Relaxed structures from a DFT study of the reaction Cr* + WF6(g) → [1 W in Cr's place, with 3 F adsorbed]* + CrF3(g) at a top Cr atom (originally bonded to 5 O) on bare Cr2O3(01-12)

They can include metastable forms and reference structures, such as a clean host or a free molecule. Learned potentials proposed many of the starting structures, and made any amorphous part.

A slab (Cr59F3O90W, net moment 3 μB), relaxed in r2SCAN+rVV10 with the first 40 atoms held:
153
Lattice="11.2224 0 0 0.7753 11.764 0 0 0 30" pbc="T T F"
O 6.699 0.381 6.001
O 8.781 2.297 6
O 2.366 2.734 6.001
O 4.447 4.649 6.001
O 9.254 5.087 6.001
O 11.336 7.002 6
O 4.92 7.439 6.001
O 7.002 9.354 6
O 11.809 9.793 6
O 2.668 11.708 6
Cr 8.528 0.431 6.454
Cr 0.94 1.505 6.454
Cr 4.194 2.784 6.455
Cr 7.828 3.858 6.454
Cr 11.083 5.137 6.454
Cr 3.494 6.21 6.454
Cr 6.749 7.489 6.454
Cr 10.383 8.564 6.454
Cr 2.415 9.842 6.454
Cr 6.048 10.916 6.454
O 10.481 0.625 7.013
O 4.371 0.895 7.015
O 6.147 2.977 7.014
O 11.26 3.249 7.014
O 1.813 5.33 7.013
O 6.926 5.601 7.015
O 8.702 7.683 7.013
O 2.592 7.954 7.014
O 4.368 10.035 7.013
O 9.481 10.307 7.014
Cr 6.224 1.165 7.738
Cr 9.699 2.325 7.737
Cr 1.89 3.519 7.738
Cr 5.364 4.678 7.737
Cr 8.779 5.871 7.738
Cr 1.031 7.031 7.737
Cr 4.445 8.223 7.737
Cr 7.92 9.383 7.737
Cr 11.334 10.577 7.737
Cr 3.585 11.736 7.737
O 8.145 1.104 8.205
O 1.712 1.55 8.206
O 3.81 3.457 8.205
O 8.602 3.903 8.206
O 10.702 5.809 8.21
O 4.264 6.255 8.208
O 6.365 8.16 8.205
O 11.153 8.607 8.208
O 2.031 10.512 8.207
O 6.822 10.96 8.204
O 5.559 1.513 9.57
O 10.353 1.959 9.571
O 1.229 3.871 9.574
O 6.022 4.31 9.57
O 8.117 6.218 9.576
O 1.679 6.672 9.589
O 3.779 8.572 9.574
O 8.574 9.017 9.571
O 10.671 10.922 9.576
O 4.237 11.367 9.572
Cr 8.819 0.728 10.002
Cr 1.028 1.918 10.002
Cr 4.491 3.079 10.002
Cr 7.917 4.26 10.002
Cr 11.378 5.431 10.002
Cr 3.583 6.618 10.004
Cr 7.045 7.788 10.002
Cr 10.466 8.969 10.001
Cr 2.709 10.14 10.004
Cr 6.136 11.326 10.002
O 1.126 0.087 10.693
O 2.904 2.163 10.689
O 8.016 2.436 10.693
O 9.793 4.521 10.694
O 3.684 4.793 10.696
O 5.456 6.874 10.693
O 10.571 7.146 10.707
O 1.121 9.226 10.701
O 6.23 9.495 10.686
O 8.01 11.579 10.692
Cr 3.008 0.34 11.381
Cr 6.424 1.522 11.386
Cr 9.892 2.691 11.38
Cr 2.113 3.861 11.398
Cr 5.557 5.039 11.378
Cr 8.978 6.23 11.379
Cr 1.218 7.408 11.398
Cr 4.65 8.587 11.378
Cr 8.086 9.758 11.396
Cr 11.542 10.945 11.376
O 4.898 0.285 11.803
O 9.691 0.738 11.802
O 0.568 2.648 11.806
O 5.351 3.09 11.802
O 7.456 4.993 11.807
O 1.025 5.445 11.82
O 3.119 7.352 11.814
O 7.911 7.797 11.804
O 10.005 9.711 11.809
O 3.572 10.148 11.814
O 2.333 0.69 13.185
O 7.099 1.145 13.179
O 9.203 3.048 13.178
O 2.765 3.516 13.19
O 4.891 5.411 13.178
O 9.668 5.848 13.182
O 5.312 8.221 13.185
O 7.433 10.105 13.183
O 0.981 10.573 13.191
O 0.574 7.757 13.252
Cr 9.01 1.079 13.636
Cr 1.251 2.31 13.646
Cr 8.093 4.606 13.639
Cr 11.572 5.752 13.587
Cr 3.822 6.967 13.622
Cr 7.258 8.186 13.642
Cr 10.629 9.342 13.587
Cr 2.91 10.52 13.645
Cr 4.662 3.427 13.651
Cr 6.341 11.656 13.655
O 10.883 1.359 14.342
O 0.411 3.987 14.348
O 9.127 8.383 14.333
O 9.905 11.022 14.333
O 4.765 1.616 14.369
O 6.545 3.698 14.364
O 2.19 6.126 14.376
O 7.337 6.33 14.351
O 2.896 8.633 14.388
O 4.751 10.739 14.383
Cr 3.106 0.744 14.948
Cr 6.711 1.801 14.947
Cr 9.973 3.099 14.94
Cr 9.199 6.517 14.916
Cr 11.804 11.313 14.916
Cr 5.644 5.419 14.951
Cr 4.979 8.868 14.968
Cr 2.349 4.182 15.139
Cr 8.267 10.146 15.117
W 1.364 7.741 15.247
O 8.556 1.854 15.367
O 2.122 2.276 15.378
O 4.242 4.198 15.376
O 9.008 4.661 15.38
O 11.108 6.65 15.42
O 4.689 7 15.359
O 6.768 8.884 15.385
O 11.696 9.308 15.385
O 2.41 11.283 15.367
O 7.218 11.717 15.374
F 1.804 4.769 16.748
F 9.055 9.979 16.729
F 2.128 7.669 16.901

A slab (Cr59F3O90W, net moment 3 μB), relaxed in r2SCAN+rVV10 with the first 40 atoms held:
153
Lattice="11.2224 0 0 0.7753 11.764 0 0 0 30" pbc="T T F"
O 6.699 0.381 6.001
O 8.781 2.297 6
O 2.366 2.734 6.001
O 4.447 4.649 6.001
O 9.254 5.087 6.001
O 11.336 7.002 6
O 4.92 7.439 6.001
O 7.002 9.354 6
O 11.809 9.793 6
O 2.668 11.708 6
Cr 8.528 0.431 6.454
Cr 0.94 1.505 6.454
Cr 4.194 2.784 6.455
Cr 7.828 3.858 6.454
Cr 11.083 5.137 6.454
Cr 3.494 6.21 6.454
Cr 6.749 7.489 6.454
Cr 10.383 8.564 6.454
Cr 2.415 9.842 6.454
Cr 6.048 10.916 6.454
O 10.481 0.625 7.013
O 4.371 0.895 7.015
O 6.147 2.977 7.014
O 11.26 3.249 7.014
O 1.813 5.33 7.013
O 6.926 5.601 7.015
O 8.702 7.683 7.013
O 2.592 7.954 7.014
O 4.368 10.035 7.013
O 9.481 10.307 7.014
Cr 6.224 1.165 7.738
Cr 9.699 2.325 7.737
Cr 1.89 3.519 7.738
Cr 5.364 4.678 7.737
Cr 8.779 5.871 7.738
Cr 1.031 7.031 7.737
Cr 4.445 8.223 7.737
Cr 7.92 9.383 7.737
Cr 11.334 10.577 7.737
Cr 3.585 11.736 7.737
O 8.144 1.103 8.206
O 1.712 1.549 8.206
O 3.81 3.457 8.205
O 8.602 3.902 8.205
O 10.702 5.81 8.209
O 4.264 6.255 8.207
O 6.366 8.16 8.206
O 11.154 8.608 8.208
O 2.031 10.513 8.207
O 6.821 10.96 8.206
O 5.56 1.513 9.572
O 10.352 1.957 9.572
O 1.228 3.871 9.573
O 6.02 4.311 9.57
O 8.118 6.218 9.572
O 1.679 6.671 9.589
O 3.779 8.573 9.572
O 8.576 9.015 9.572
O 10.67 10.922 9.576
O 4.238 11.368 9.573
Cr 8.82 0.729 10.002
Cr 1.028 1.92 10.002
Cr 4.49 3.082 10.004
Cr 7.918 4.266 10.003
Cr 11.376 5.431 10.003
Cr 3.581 6.617 10.004
Cr 7.046 7.779 10.001
Cr 10.472 8.966 10
Cr 2.709 10.14 10.003
Cr 6.137 11.326 10.003
O 1.126 0.087 10.691
O 2.903 2.165 10.689
O 8.015 2.436 10.693
O 9.794 4.516 10.691
O 3.683 4.793 10.697
O 5.456 6.874 10.692
O 10.574 7.147 10.709
O 1.122 9.226 10.7
O 6.235 9.496 10.688
O 8.01 11.577 10.691
Cr 3.004 0.343 11.38
Cr 6.426 1.528 11.383
Cr 9.891 2.691 11.384
Cr 2.11 3.866 11.4
Cr 5.56 5.04 11.382
Cr 8.989 6.219 11.396
Cr 1.215 7.406 11.401
Cr 4.651 8.585 11.373
Cr 8.1 9.75 11.378
Cr 11.541 10.945 11.373
O 4.896 0.293 11.808
O 9.689 0.734 11.807
O 0.566 2.649 11.805
O 5.352 3.091 11.801
O 7.456 4.995 11.803
O 1.016 5.445 11.821
O 3.119 7.352 11.811
O 7.913 7.797 11.804
O 10.006 9.71 11.812
O 3.575 10.149 11.813
O 2.327 0.694 13.182
O 7.097 1.149 13.182
O 9.209 3.04 13.181
O 2.763 3.52 13.189
O 4.892 5.413 13.182
O 9.656 5.859 13.188
O 5.318 8.216 13.175
O 7.428 10.117 13.174
O 0.981 10.565 13.185
O 0.566 7.76 13.253
Cr 9.015 1.085 13.646
Cr 1.246 2.318 13.645
Cr 8.12 4.634 13.643
Cr 11.531 5.753 13.585
Cr 3.818 6.969 13.62
Cr 7.256 8.139 13.636
Cr 10.634 9.331 13.592
Cr 2.91 10.519 13.637
Cr 4.664 3.441 13.653
Cr 6.321 11.689 13.652
O 10.886 1.349 14.341
O 9.106 8.427 14.347
O 4.762 1.622 14.373
O 6.547 3.702 14.359
O 0.409 3.99 14.352
O 2.189 6.135 14.377
O 7.318 6.328 14.352
O 2.907 8.642 14.382
O 4.749 10.752 14.371
O 9.892 11.015 14.376
Cr 3.095 0.756 14.944
Cr 6.716 1.827 14.939
Cr 9.976 3.106 14.947
Cr 4.956 8.875 14.946
Cr 8.187 10.147 14.939
Cr 11.827 11.308 14.904
Cr 5.655 5.43 14.959
Cr 2.35 4.188 15.138
Cr 9.152 6.546 15.104
W 1.358 7.722 15.251
O 8.553 1.849 15.373
O 2.115 2.28 15.38
O 4.242 4.201 15.375
O 8.995 4.628 15.378
O 11.128 6.645 15.441
O 4.69 7.012 15.353
O 6.754 8.933 15.356
O 11.683 9.306 15.388
O 2.415 11.285 15.368
O 7.233 11.714 15.378
F 8.708 7.09 16.75
F 1.826 4.761 16.756
F 2.147 7.694 16.896

A slab (Cr59F3O90W, net moment 3 μB), relaxed in r2SCAN+rVV10 with the first 40 atoms held:
153
Lattice="11.2224 0 0 0.7753 11.764 0 0 0 30" pbc="T T F"
O 6.699 0.381 6.001
O 8.781 2.297 6
O 2.366 2.734 6.001
O 4.447 4.649 6.001
O 9.254 5.087 6.001
O 11.336 7.002 6
O 4.92 7.439 6.001
O 7.002 9.354 6
O 11.809 9.793 6
O 2.668 11.708 6
Cr 8.528 0.431 6.454
Cr 0.94 1.505 6.454
Cr 4.194 2.784 6.455
Cr 7.828 3.858 6.454
Cr 11.083 5.137 6.454
Cr 3.494 6.21 6.454
Cr 6.749 7.489 6.454
Cr 10.383 8.564 6.454
Cr 2.415 9.842 6.454
Cr 6.048 10.916 6.454
O 10.481 0.625 7.013
O 4.371 0.895 7.015
O 6.147 2.977 7.014
O 11.26 3.249 7.014
O 1.813 5.33 7.013
O 6.926 5.601 7.015
O 8.702 7.683 7.013
O 2.592 7.954 7.014
O 4.368 10.035 7.013
O 9.481 10.307 7.014
Cr 6.224 1.165 7.738
Cr 9.699 2.325 7.737
Cr 1.89 3.519 7.738
Cr 5.364 4.678 7.737
Cr 8.779 5.871 7.738
Cr 1.031 7.031 7.737
Cr 4.445 8.223 7.737
Cr 7.92 9.383 7.737
Cr 11.334 10.577 7.737
Cr 3.585 11.736 7.737
O 8.144 1.103 8.204
O 1.711 1.55 8.206
O 3.81 3.456 8.207
O 8.603 3.903 8.204
O 10.701 5.81 8.21
O 4.264 6.255 8.208
O 6.365 8.16 8.205
O 11.153 8.607 8.209
O 2.031 10.512 8.207
O 6.822 10.96 8.204
O 5.558 1.513 9.57
O 10.353 1.959 9.567
O 1.226 3.871 9.575
O 6.02 4.309 9.569
O 8.118 6.22 9.574
O 1.679 6.673 9.591
O 3.778 8.571 9.576
O 8.575 9.018 9.57
O 10.675 10.921 9.579
O 4.236 11.366 9.572
Cr 8.823 0.731 10.002
Cr 1.02 1.914 10.001
Cr 4.491 3.078 10.002
Cr 7.918 4.26 10
Cr 11.372 5.434 10.002
Cr 3.584 6.618 10.006
Cr 7.047 7.789 10.002
Cr 10.467 8.971 10.002
Cr 2.708 10.139 10.004
Cr 6.137 11.327 10.002
O 1.126 0.086 10.693
O 2.902 2.167 10.691
O 8.011 2.435 10.688
O 9.793 4.524 10.694
O 3.682 4.792 10.694
O 5.457 6.874 10.692
O 10.573 7.148 10.711
O 1.122 9.225 10.705
O 6.229 9.495 10.686
O 8.009 11.579 10.691
Cr 3.008 0.339 11.378
Cr 6.428 1.52 11.388
Cr 9.876 2.695 11.396
Cr 2.102 3.866 11.379
Cr 5.564 5.041 11.375
Cr 8.976 6.227 11.381
Cr 1.22 7.408 11.394
Cr 4.651 8.586 11.38
Cr 8.086 9.759 11.396
Cr 11.541 10.949 11.384
O 4.897 0.285 11.801
O 9.692 0.739 11.798
O 0.567 2.649 11.805
O 5.357 3.091 11.806
O 7.458 4.988 11.798
O 1.027 5.445 11.819
O 3.119 7.347 11.821
O 7.911 7.798 11.803
O 10.004 9.715 11.813
O 3.571 10.147 11.813
O 2.327 0.687 13.181
O 7.097 1.148 13.18
O 9.214 3.046 13.178
O 2.78 3.513 13.179
O 4.9 5.405 13.179
O 9.676 5.848 13.18
O 5.309 8.216 13.186
O 7.434 10.105 13.18
O 0.976 10.575 13.208
O 0.582 7.762 13.262
Cr 9.019 1.118 13.642
Cr 1.217 2.283 13.637
Cr 4.703 3.42 13.65
Cr 8.122 4.577 13.636
Cr 11.569 5.741 13.586
Cr 3.826 6.958 13.631
Cr 7.262 8.184 13.641
Cr 10.614 9.362 13.592
Cr 2.906 10.521 13.645
Cr 6.349 11.657 13.652
O 10.89 1.349 14.336
O 0.46 3.991 14.347
O 7.336 6.331 14.338
O 9.128 8.383 14.332
O 9.904 11.028 14.339
O 4.764 1.614 14.362
O 6.549 3.694 14.368
O 2.201 6.09 14.403
O 2.894 8.626 14.389
O 4.751 10.737 14.376
Cr 3.117 0.736 14.937
Cr 5.672 5.424 14.94
Cr 9.192 6.5 14.923
Cr 11.798 11.334 14.939
Cr 6.725 1.791 14.959
Cr 2.394 4.131 14.959
Cr 4.986 8.87 14.967
Cr 10.026 3.086 15.129
Cr 8.271 10.145 15.117
W 1.333 7.77 15.204
O 8.545 1.828 15.37
O 2.16 2.292 15.355
O 4.232 4.209 15.38
O 8.979 4.672 15.372
O 11.111 6.628 15.42
O 4.706 6.996 15.36
O 6.77 8.882 15.385
O 11.69 9.324 15.426
O 2.417 11.287 15.365
O 7.214 11.709 15.373
F 9.051 9.958 16.729
F 10.753 3.001 16.765
F 2.12 7.546 16.85

A slab (Cr59F3O90W, net moment 3 μB), relaxed in r2SCAN+rVV10 with the first 40 atoms held:
153
Lattice="11.2224 0 0 0.7753 11.764 0 0 0 30" pbc="T T F"
O 6.699 0.381 6.001
O 8.781 2.297 6
O 2.366 2.734 6.001
O 4.447 4.649 6.001
O 9.254 5.087 6.001
O 11.336 7.002 6
O 4.92 7.439 6.001
O 7.002 9.354 6
O 11.809 9.793 6
O 2.668 11.708 6
Cr 8.528 0.431 6.454
Cr 0.94 1.505 6.454
Cr 4.194 2.784 6.455
Cr 7.828 3.858 6.454
Cr 11.083 5.137 6.454
Cr 3.494 6.21 6.454
Cr 6.749 7.489 6.454
Cr 10.383 8.564 6.454
Cr 2.415 9.842 6.454
Cr 6.048 10.916 6.454
O 10.481 0.625 7.013
O 4.371 0.895 7.015
O 6.147 2.977 7.014
O 11.26 3.249 7.014
O 1.813 5.33 7.013
O 6.926 5.601 7.015
O 8.702 7.683 7.013
O 2.592 7.954 7.014
O 4.368 10.035 7.013
O 9.481 10.307 7.014
Cr 6.224 1.165 7.738
Cr 9.699 2.325 7.737
Cr 1.89 3.519 7.738
Cr 5.364 4.678 7.737
Cr 8.779 5.871 7.738
Cr 1.031 7.031 7.737
Cr 4.445 8.223 7.737
Cr 7.92 9.383 7.737
Cr 11.334 10.577 7.737
Cr 3.585 11.736 7.737
O 8.145 1.103 8.206
O 1.712 1.55 8.206
O 3.81 3.458 8.205
O 8.601 3.904 8.207
O 10.702 5.804 8.208
O 4.271 6.256 8.207
O 6.366 8.16 8.208
O 11.152 8.607 8.209
O 2.031 10.514 8.205
O 6.821 10.96 8.206
O 5.561 1.514 9.572
O 10.352 1.96 9.574
O 1.228 3.866 9.573
O 6.022 4.312 9.572
O 8.117 6.221 9.578
O 1.701 6.643 9.561
O 3.783 8.572 9.574
O 8.572 9.024 9.578
O 10.671 10.926 9.574
O 4.239 11.371 9.574
Cr 8.824 0.728 10.007
Cr 1.029 1.916 10.006
Cr 4.49 3.08 10.005
Cr 7.916 4.262 10.005
Cr 11.372 5.412 9.999
Cr 3.602 6.616 10.006
Cr 7.045 7.79 10.007
Cr 10.468 8.983 10
Cr 2.713 10.145 10.003
Cr 6.136 11.328 10.005
O 1.128 0.086 10.694
O 2.904 2.166 10.695
O 8.016 2.439 10.698
O 9.793 4.521 10.696
O 3.688 4.794 10.698
O 5.461 6.878 10.701
O 10.575 7.144 10.674
O 1.123 9.219 10.675
O 6.235 9.498 10.697
O 8.01 11.579 10.695
Cr 1.235 7.386 11.287
Cr 2.998 0.34 11.392
Cr 6.427 1.527 11.387
Cr 9.893 2.689 11.39
Cr 2.11 3.866 11.403
Cr 5.56 5.042 11.385
Cr 8.986 6.231 11.379
Cr 4.645 8.594 11.384
Cr 8.104 9.759 11.389
Cr 11.551 10.943 11.398
O 4.895 0.294 11.807
O 9.691 0.739 11.809
O 0.568 2.652 11.807
O 5.353 3.094 11.801
O 7.462 5.001 11.81
O 1.025 5.458 11.823
O 3.109 7.358 11.811
O 7.916 7.8 11.815
O 10.004 9.722 11.827
O 3.561 10.146 11.813
F 11.714 7.786 13.09
O 2.32 0.694 13.19
O 7.095 1.15 13.181
O 9.217 3.058 13.188
O 2.761 3.525 13.189
O 4.882 5.424 13.178
O 9.686 5.867 13.184
O 5.308 8.223 13.191
O 7.422 10.118 13.189
O 0.964 10.579 13.197
Cr 4.656 3.442 13.645
Cr 8.109 4.619 13.645
Cr 11.589 5.731 13.64
Cr 3.793 6.976 13.639
Cr 7.246 8.161 13.649
Cr 10.647 9.44 13.648
Cr 9.026 1.089 13.657
Cr 1.243 2.306 13.655
Cr 2.864 10.523 13.661
Cr 6.305 11.695 13.653
O 10.872 1.378 14.357
O 4.754 1.629 14.363
O 6.548 3.716 14.353
O 0.418 3.994 14.371
O 2.172 6.161 14.409
O 7.343 6.342 14.366
O 9.113 8.43 14.377
O 2.903 8.632 14.44
O 4.746 10.748 14.372
O 9.862 11.031 14.401
Cr 6.701 1.837 14.93
Cr 5.641 5.43 14.95
Cr 9.229 6.527 14.926
Cr 3.086 0.745 14.963
Cr 9.981 3.089 14.965
Cr 4.941 8.883 14.962
Cr 8.179 10.181 14.957
Cr 2.355 4.196 15.139
Cr 11.789 11.365 15.146
O 8.527 1.884 15.359
O 2.118 2.286 15.378
O 4.25 4.206 15.373
O 9.018 4.679 15.38
O 11.136 6.638 15.376
O 4.685 7.008 15.365
O 6.758 8.925 15.384
O 11.655 9.264 15.371
O 2.443 11.272 15.376
O 7.216 11.727 15.381
W 1.46 7.75 15.511
F 10.528 0.031 16.804
F 1.834 4.785 16.752
O 2.026 7.758 17.093

A slab (Cr59F3O90W, net moment 3 μB), relaxed in r2SCAN+rVV10 with the first 40 atoms held:
153
Lattice="11.2224 0 0 0.7753 11.764 0 0 0 30" pbc="T T F"
O 6.699 0.381 6.001
O 8.781 2.297 6
O 2.366 2.734 6.001
O 4.447 4.649 6.001
O 9.254 5.087 6.001
O 11.336 7.002 6
O 4.92 7.439 6.001
O 7.002 9.354 6
O 11.809 9.793 6
O 2.668 11.708 6
Cr 8.528 0.431 6.454
Cr 0.94 1.505 6.454
Cr 4.194 2.784 6.455
Cr 7.828 3.858 6.454
Cr 11.083 5.137 6.454
Cr 3.494 6.21 6.454
Cr 6.749 7.489 6.454
Cr 10.383 8.564 6.454
Cr 2.415 9.842 6.454
Cr 6.048 10.916 6.454
O 10.481 0.625 7.013
O 4.371 0.895 7.015
O 6.147 2.977 7.014
O 11.26 3.249 7.014
O 1.813 5.33 7.013
O 6.926 5.601 7.015
O 8.702 7.683 7.013
O 2.592 7.954 7.014
O 4.368 10.035 7.013
O 9.481 10.307 7.014
Cr 6.224 1.165 7.738
Cr 9.699 2.325 7.737
Cr 1.89 3.519 7.738
Cr 5.364 4.678 7.737
Cr 8.779 5.871 7.738
Cr 1.031 7.031 7.737
Cr 4.445 8.223 7.737
Cr 7.92 9.383 7.737
Cr 11.334 10.577 7.737
Cr 3.585 11.736 7.737
O 8.145 1.104 8.206
O 1.711 1.55 8.207
O 3.81 3.457 8.206
O 8.601 3.903 8.207
O 10.703 5.804 8.209
O 4.27 6.256 8.207
O 6.365 8.16 8.206
O 11.152 8.608 8.209
O 2.032 10.513 8.207
O 6.822 10.96 8.205
O 5.561 1.514 9.572
O 10.353 1.96 9.574
O 1.228 3.864 9.575
O 6.021 4.312 9.572
O 8.118 6.219 9.578
O 1.7 6.642 9.561
O 3.781 8.572 9.575
O 8.571 9.023 9.572
O 10.67 10.926 9.577
O 4.236 11.37 9.575
Cr 8.818 0.731 10.005
Cr 1.03 1.916 10.007
Cr 4.492 3.08 10.006
Cr 7.915 4.263 10.005
Cr 11.371 5.41 9.999
Cr 3.603 6.617 10.006
Cr 7.047 7.792 10.006
Cr 10.459 8.978 9.998
Cr 2.712 10.144 10.005
Cr 6.136 11.328 10.005
O 1.125 0.085 10.696
O 2.905 2.165 10.695
O 8.016 2.439 10.698
O 9.793 4.52 10.697
O 3.687 4.794 10.698
O 5.46 6.877 10.7
O 10.575 7.142 10.674
O 1.12 9.223 10.681
O 6.228 9.496 10.692
O 8.009 11.582 10.695
Cr 1.235 7.384 11.285
Cr 3.006 0.341 11.391
Cr 6.425 1.524 11.391
Cr 9.893 2.69 11.387
Cr 2.112 3.866 11.403
Cr 5.56 5.043 11.387
Cr 8.983 6.232 11.383
Cr 4.647 8.591 11.387
Cr 8.085 9.762 11.404
Cr 11.539 10.947 11.382
O 4.898 0.287 11.805
O 9.692 0.739 11.807
O 0.569 2.65 11.811
O 5.353 3.094 11.803
O 7.461 5 11.81
O 1.025 5.457 11.824
O 3.107 7.356 11.811
O 7.915 7.799 11.807
O 10.001 9.722 11.818
O 3.565 10.148 11.822
F 11.709 7.779 13.087
O 2.331 0.69 13.194
O 7.103 1.15 13.184
O 9.212 3.055 13.186
O 2.765 3.523 13.191
O 4.885 5.421 13.181
O 9.685 5.861 13.188
O 5.303 8.226 13.192
O 7.429 10.112 13.188
O 0.974 10.579 13.201
Cr 9.016 1.091 13.646
Cr 8.102 4.621 13.647
Cr 11.586 5.731 13.639
Cr 3.8 6.977 13.639
Cr 7.253 8.192 13.649
Cr 10.606 9.407 13.633
Cr 1.256 2.31 13.656
Cr 4.665 3.438 13.652
Cr 2.906 10.515 13.666
Cr 6.339 11.662 13.66
O 9.123 8.398 14.343
O 10.887 1.359 14.361
O 4.764 1.624 14.368
O 6.551 3.708 14.361
O 0.419 3.991 14.37
O 2.172 6.163 14.411
O 7.345 6.339 14.361
O 2.901 8.632 14.435
O 4.749 10.745 14.388
O 9.901 11.038 14.37
Cr 6.708 1.812 14.949
Cr 9.222 6.535 14.93
Cr 11.819 11.306 14.949
Cr 3.109 0.752 14.957
Cr 9.973 3.103 14.955
Cr 5.65 5.429 14.951
Cr 4.961 8.871 14.977
Cr 2.361 4.199 15.14
Cr 8.247 10.151 15.137
O 11.674 9.289 15.348
O 8.553 1.863 15.372
O 2.127 2.285 15.381
O 4.252 4.205 15.376
O 9.016 4.669 15.383
O 11.136 6.653 15.377
O 4.684 7 15.365
O 6.758 8.887 15.387
O 2.419 11.287 15.385
O 7.207 11.728 15.38
W 1.457 7.75 15.503
F 1.83 4.768 16.757
F 9.007 9.985 16.758
O 2.03 7.764 17.083
